Relaxed surfaces of CaIrO3 (Pnma)

Miller indices refer to the conventional cell with roughly a = 5.6 Å, b = 7.6 Å, c = 5.3 Å. A slab's termination, or an adsorbate's site, needn't be the most stable one. Unless it was free, the lattice is the bulk crystal's, which may come from another functional.

A (010) slab with Cl added as an adsorbate (Ca4ClIr4O12, net moment 2.4 μB), relaxed in RPBE with the first 10 atoms held:
21
Lattice="5.4123 0 0 0 5.6952 0 0 0 21.284" pbc="T T F"
O 1.346 1.184 6.154
O 1.36 4.032 6.154
Ir 2.571 2.556 6.687
Ir 0.135 5.404 6.687
O 3.975 1.168 7.153
O 4.143 4.016 7.153
O 0.576 0.244 8.625
Ca 5.319 2.499 8.625
O 2.13 3.092 8.625
Ca 2.799 5.347 8.625
O 3.745 1.092 10.114
O 4.393 3.919 10.177
Ir 2.733 2.796 10.581
Ir 5.39 5.663 10.56
O 1.678 4.57 11.002
O 1.037 1.719 11.054
O 3.207 2.616 12.432
O 4.9 5.603 12.418
Ca 2.63 0.314 12.638
Ca 0.044 3.316 12.619
Cl 1.57 4.459 14.616
